Relaxed crystal structures

K2Mg2(SO4)3 (P213), relaxed in r2SCAN:
{"group": "P2_13", "cell": {"a": 9.926}, "sites": [["K", "4a", 0.7015, 0.7015, 0.7015], ["K", "4a", 0.9329, 0.9329, 0.9329], ["Mg", "4a", 0.1514, 0.1514, 0.1514], ["Mg", "4a", 0.4148, 0.4148, 0.4148], ["S", "12b", 0.4658, 0.2312, 0.1264], ["O", "12b", 0.3247, 0.2446, 0.08], ["O", "12b", 0.5558, 0.2908, 0.0242], ["O", "12b", 0.4989, 0.0893, 0.1511], ["O", "12b", 0.487, 0.3068, 0.2529]]}

Li2SO4 (Fd-3m), relaxed in r2SCAN:
{"group": "Fd-3m", "origin": 2, "cell": {"a": 7.889}, "sites": [["S", "8a", 0.125, 0.125, 0.125], ["Li", "16d", 0.5, 0.5, 0.5], ["O", "32e", 0.2338, 0.2338, 0.2338]]}

Cs2Mg2(SO4)3 (P213), relaxed in r2SCAN:
{"group": "P2_13", "cell": {"a": 10.162}, "sites": [["Cs", "4a", 0.7067, 0.7067, 0.7067], ["Cs", "4a", 0.9312, 0.9312, 0.9312], ["Mg", "4a", 0.1476, 0.1476, 0.1476], ["Mg", "4a", 0.4138, 0.4138, 0.4138], ["S", "12b", 0.4598, 0.229, 0.1242], ["O", "12b", 0.3197, 0.2367, 0.0866], ["O", "12b", 0.5399, 0.2901, 0.019], ["O", "12b", 0.5012, 0.0917, 0.1443], ["O", "12b", 0.4814, 0.3043, 0.2477]]}

Rb2Mg2(SO4)3 (P213), relaxed in r2SCAN:
{"group": "P2_13", "cell": {"a": 10.012}, "sites": [["Rb", "4a", 0.7044, 0.7044, 0.7044], ["Rb", "4a", 0.9325, 0.9325, 0.9325], ["Mg", "4a", 0.1497, 0.1497, 0.1497], ["Mg", "4a", 0.4145, 0.4145, 0.4145], ["S", "12b", 0.4631, 0.2305, 0.1256], ["O", "12b", 0.3222, 0.2421, 0.0833], ["O", "12b", 0.5488, 0.2907, 0.0218], ["O", "12b", 0.4996, 0.0903, 0.1483], ["O", "12b", 0.4853, 0.306, 0.251]]}

Na3LiMg(SO4)3 (Ia-3), relaxed in r2SCAN:
{"group": "Ia-3", "cell": {"a": 11.995}, "sites": [["Li", "8a", 0, 0, 0], ["Mg", "8b", 0.25, 0.25, 0.25], ["Na", "24d", 0.1139, 0, 0.25], ["S", "24d", 0.3665, 0, 0.25], ["O", "48e", 0.9388, 0.047, 0.1628], ["O", "48e", 0.2897, 0.0875, 0.2047]]}

K3Na(SO4)2 (P-3m1), relaxed in r2SCAN:
{"group": "P-3m1", "cell": {"a": 5.661, "c": 7.289}, "sites": [["Na", "1a", 0, 0, 0], ["K", "1b", 0, 0, 0.5], ["K", "2d", "1/3", "2/3", 0.8257], ["S", "2d", "1/3", "2/3", 0.2682], ["O", "2d", "1/3", "2/3", 0.4689], ["O", "6i", 0.191, 0.809, 0.1961]]}

K2SO4 (Pnma), relaxed in PBEsol:
{"group": "Pnma", "cell": {"a": 7.451, "b": 5.746, "c": 10.049}, "sites": [["K", "4c", 0.671, 0.25, 0.413], ["K", "4c", 0.9911, 0.25, 0.7013], ["S", "4c", 0.2314, 0.25, 0.4197], ["O", "4c", 0.0322, 0.25, 0.4189], ["O", "4c", 0.3009, 0.25, 0.5596], ["O", "8d", 0.2998, 0.0378, 0.3504]]}

Na2Sn2(SO4)3 (I213), relaxed in PBEsol:
{"group": "I2_13", "cell": {"a": 10.262}, "sites": [["Sn", "8a", 0.0652, 0.0652, 0.0652], ["Na", "8a", 0.339, 0.339, 0.339], ["S", "12b", 0.357, 0, 0.25], ["O", "24c", 0.0353, 0.1355, 0.271], ["O", "24c", 0.1143, 0.2851, 0.4357]]}

Na2Pb2(SO4)3 (I213), relaxed in r2SCAN:
{"group": "I2_13", "cell": {"a": 10.317}, "sites": [["Pb", "8a", 0.0585, 0.0585, 0.0585], ["Na", "8a", 0.3356, 0.3356, 0.3356], ["S", "12b", 0.3626, 0, 0.25], ["O", "24c", 0.0387, 0.1381, 0.2787], ["O", "24c", 0.1116, 0.2891, 0.4418]]}

K2Pb2(SO4)3 (I213), relaxed in r2SCAN:
{"group": "I2_13", "cell": {"a": 10.685}, "sites": [["Pb", "8a", 0.0659, 0.0659, 0.0659], ["K", "8a", 0.3286, 0.3286, 0.3286], ["S", "12b", 0.3568, 0, 0.25], ["O", "24c", 0.0405, 0.1421, 0.2755], ["O", "24c", 0.1056, 0.291, 0.4332]]}

Na2Ca2(SO4)3 (I213), relaxed in PBEsol:
{"group": "I2_13", "cell": {"a": 10.042}, "sites": [["Ca", "8a", 0.0688, 0.0688, 0.0688], ["Na", "8a", 0.3275, 0.3275, 0.3275], ["S", "12b", 0.3721, 0, 0.25], ["O", "24c", 0.0389, 0.1327, 0.287], ["O", "24c", 0.1157, 0.2901, 0.4522]]}

Na2PbSn(SO4)3 (P213), relaxed in r2SCAN:
{"group": "P2_13", "cell": {"a": 10.287}, "sites": [["Sn", "4a", 0.0665, 0.0665, 0.0665], ["Pb", "4a", 0.5566, 0.5566, 0.5566], ["Na", "4a", 0.3366, 0.3366, 0.3366], ["Na", "4a", 0.8397, 0.8397, 0.8397], ["S", "12b", 0.0026, 0.248, 0.3582], ["O", "12b", 0.0372, 0.1345, 0.271], ["O", "12b", 0.9646, 0.3603, 0.2756], ["O", "12b", 0.1178, 0.2802, 0.4355], ["O", "12b", 0.8923, 0.2075, 0.4388]]}

KTlSO4 (Pnma), relaxed in PBEsol:
{"group": "Pnma", "cell": {"a": 7.671, "b": 5.791, "c": 10.166}, "sites": [["Tl", "4c", 0.6686, 0.25, 0.4166], ["K", "4c", 0.9964, 0.25, 0.7055], ["S", "4c", 0.2225, 0.25, 0.4191], ["O", "4c", 0.0291, 0.25, 0.4221], ["O", "4c", 0.2936, 0.25, 0.5568], ["O", "8d", 0.2869, 0.0387, 0.3496]]}

Na6O(SO4)2 (Fm-3m), relaxed in PBEsol:
{"group": "Fm-3m", "cell": {"a": 9.672}, "sites": [["O", "4a", 0, 0, 0], ["Na", "24e", 0.2357, 0, 0], ["S", "8c", 0.25, 0.25, 0.25], ["O", "32f", 0.339, 0.339, 0.339]]}

Cs2Ca2(SO4)3 (P213), relaxed in r2SCAN:
{"group": "P2_13", "cell": {"a": 10.744}, "sites": [["Cs", "4a", 0.7012, 0.7012, 0.7012], ["Cs", "4a", 0.9317, 0.9317, 0.9317], ["Ca", "4a", 0.1531, 0.1531, 0.1531], ["Ca", "4a", 0.4162, 0.4162, 0.4162], ["S", "12b", 0.4684, 0.2356, 0.1257], ["O", "12b", 0.3367, 0.2463, 0.0869], ["O", "12b", 0.5484, 0.2889, 0.027], ["O", "12b", 0.5017, 0.1043, 0.1476], ["O", "12b", 0.4892, 0.3071, 0.2419]]}
